Relaxed surfaces of MoTi7N8 (Cmmm)

Miller indices refer to the conventional cell with roughly a = 6.0 Å, b = 12.0 Å, c = 4.2 Å. A slab's termination, or an adsorbate's site, needn't be the most stable one. Unless it was free, the lattice is the bulk crystal's, which may come from another functional.

A (001) slab with OH added as an adsorbate (1 H, 2 Mo, 16 N, 1 O and 14 Ti atoms), relaxed in RPBE with the first 16 atoms held:
34
Lattice="6.069 0 0 3.0345 6.0471 0 0 0 21.1224" pbc="T T F"
N 0 0 5.945
N 3.035 0 6.072
N 3.035 3.019 6.075
N 6.069 3.028 6.075
Ti 1.493 1.488 6.233
Ti 4.576 1.488 6.233
Ti 4.528 4.559 6.233
Ti 7.61 4.559 6.233
Mo 0 0 8.241
Ti 3.035 0 8.241
N 1.569 1.541 8.241
N 4.5 1.541 8.241
Ti 6.069 2.924 8.241
Ti 3.035 3.123 8.241
N 4.603 4.506 8.241
N 7.535 4.506 8.241
N 3.035 0.032 10.431
N 3.034 3.041 10.42
N 6.068 3.045 10.423
Ti 4.572 4.528 10.379
Ti 7.562 4.526 10.376
N 3.035 6.009 10.373
Ti 1.464 1.531 10.474
Ti 4.609 1.531 10.498
Mo 6.053 0.232 12.401
Ti 3.02 3.052 12.433
Ti 6.074 6.021 12.413
N 4.554 4.597 12.509
N 7.579 4.593 12.525
N 1.565 1.6 12.611
N 4.484 1.609 12.655
Ti 6.058 3.016 12.836
O 6.104 3.075 14.713
H 5.365 2.805 15.278

A (001) slab with OH added as an adsorbate (1 H, 2 Mo, 16 N, 1 O and 14 Ti atoms), relaxed in RPBE with the first 16 atoms held:
34
Lattice="6.069 0 0 3.0345 6.0471 0 0 0 21.1224" pbc="T T F"
N 0 0 5.945
N 3.035 0 6.072
N 3.035 3.019 6.075
N 6.069 3.028 6.075
Ti 1.493 1.488 6.233
Ti 4.576 1.488 6.233
Ti 4.528 4.559 6.233
Ti 7.61 4.559 6.233
Mo 0 0 8.241
Ti 3.035 0 8.241
N 1.569 1.541 8.241
N 4.5 1.541 8.241
Ti 6.069 2.924 8.241
Ti 3.035 3.123 8.241
N 4.603 4.506 8.241
N 7.535 4.506 8.241
Ti 1.482 1.48 10.365
Ti 4.548 1.485 10.376
N 3.026 3.014 10.405
N 6.062 3.012 10.413
Ti 4.526 4.532 10.367
N 3.037 6.046 10.394
N 6.056 6.031 10.423
Ti 7.623 4.561 10.516
Ti 6.092 2.978 12.422
Ti 3.007 3.072 12.421
Ti 6.069 6.036 12.423
N 1.523 1.498 12.503
N 4.503 1.518 12.514
N 4.542 4.487 12.513
Mo 8.978 5.907 12.592
N 7.477 4.428 12.705
O 3.027 6.023 14.573
H 8.482 5.455 15.067

A (001) slab with OH added as an adsorbate (1 H, 2 Mo, 16 N, 1 O and 14 Ti atoms), relaxed in RPBE with the first 16 atoms held:
34
Lattice="6.069 0 0 3.0345 6.0471 0 0 0 21.1224" pbc="T T F"
N 1.545 1.535 6.035
N 4.524 1.535 6.035
N 4.579 4.512 6.035
N 7.559 4.512 6.035
Mo 0 0 6.224
Ti 3.035 0 6.227
Ti 3.035 3.036 6.215
Ti 6.069 3.012 6.215
N 0 0 8.241
N 3.035 0 8.241
Ti 1.515 1.516 8.241
Ti 4.555 1.516 8.241
N 3.035 3.027 8.241
N 6.069 3.02 8.241
Ti 4.549 4.531 8.241
Ti 7.589 4.531 8.241
Ti 2.981 0.024 10.361
N 1.555 1.54 10.426
N 4.526 1.522 10.411
Ti 6.107 2.925 10.387
Ti 3.024 3.069 10.373
N 4.59 4.5 10.399
N 7.554 4.526 10.401
Mo 3.06 6.044 10.615
Ti 4.569 1.497 12.424
Ti 4.535 4.578 12.413
Ti 7.647 4.581 12.412
N 6.061 3.034 12.496
N 3.069 3.055 12.514
N 6.081 6.043 12.519
N 6.065 0.011 12.814
Ti 1.483 1.491 12.785
O 1.647 1.654 14.658
H 1.089 1.122 15.244

A (001) slab (2 Mo, 16 N and 14 Ti atoms), relaxed in RPBE with the first 16 atoms held:
32
Lattice="6.069 0 0 3.0345 6.0471 0 0 0 21.1224" pbc="T T F"
N 0 0 5.945
N 3.035 0 6.072
N 3.035 3.019 6.075
N 6.069 3.028 6.075
Ti 1.493 1.488 6.233
Ti 4.576 1.488 6.233
Ti 4.528 4.559 6.233
Ti 7.61 4.559 6.233
Mo 0 0 8.241
Ti 3.035 0 8.241
N 1.569 1.541 8.241
N 4.5 1.541 8.241
Ti 6.069 2.924 8.241
Ti 3.035 3.123 8.241
N 4.603 4.506 8.241
N 7.535 4.506 8.241
N 3.032 0.014 10.428
N 3.034 3.031 10.422
N 6.069 3.035 10.41
Ti 4.544 4.544 10.385
Ti 7.593 4.547 10.39
N 3.038 6.016 10.368
Ti 1.49 1.51 10.456
Ti 4.579 1.507 10.47
Ti 3.034 0.005 12.427
Mo 6.052 0.166 12.403
Ti 3.034 3.032 12.442
Ti 6.064 3.011 12.43
N 4.567 4.565 12.562
N 7.564 4.562 12.571
N 1.551 1.584 12.658
N 4.503 1.591 12.672

A (001) slab with O added as an adsorbate (2 Mo, 16 N, 1 O and 14 Ti atoms), relaxed in RPBE with the first 16 atoms held:
33
Lattice="6.069 0 0 3.0345 6.0471 0 0 0 21.1224" pbc="T T F"
N 0 0 5.945
N 3.035 0 6.072
N 3.035 3.019 6.075
N 6.069 3.028 6.075
Ti 1.493 1.488 6.233
Ti 4.576 1.488 6.233
Ti 4.528 4.559 6.233
Ti 7.61 4.559 6.233
Mo 0 0 8.241
Ti 3.035 0 8.241
N 1.569 1.541 8.241
N 4.5 1.541 8.241
Ti 6.069 2.924 8.241
Ti 3.035 3.123 8.241
N 4.603 4.506 8.241
N 7.535 4.506 8.241
N 0 0 10.432
N 3.034 0 10.408
Ti 1.488 1.493 10.358
Ti 4.587 1.488 10.357
N 3.034 3.013 10.399
N 6.069 3.034 10.399
Ti 4.516 4.559 10.357
Ti 7.615 4.555 10.357
Ti 3.034 0 12.394
Ti 6.066 2.911 12.389
Ti 3.036 3.137 12.389
N 1.522 1.516 12.528
N 4.544 1.517 12.534
N 4.559 4.531 12.534
N 7.581 4.532 12.529
Mo 6.068 0 13.006
O 6.068 0.002 14.695
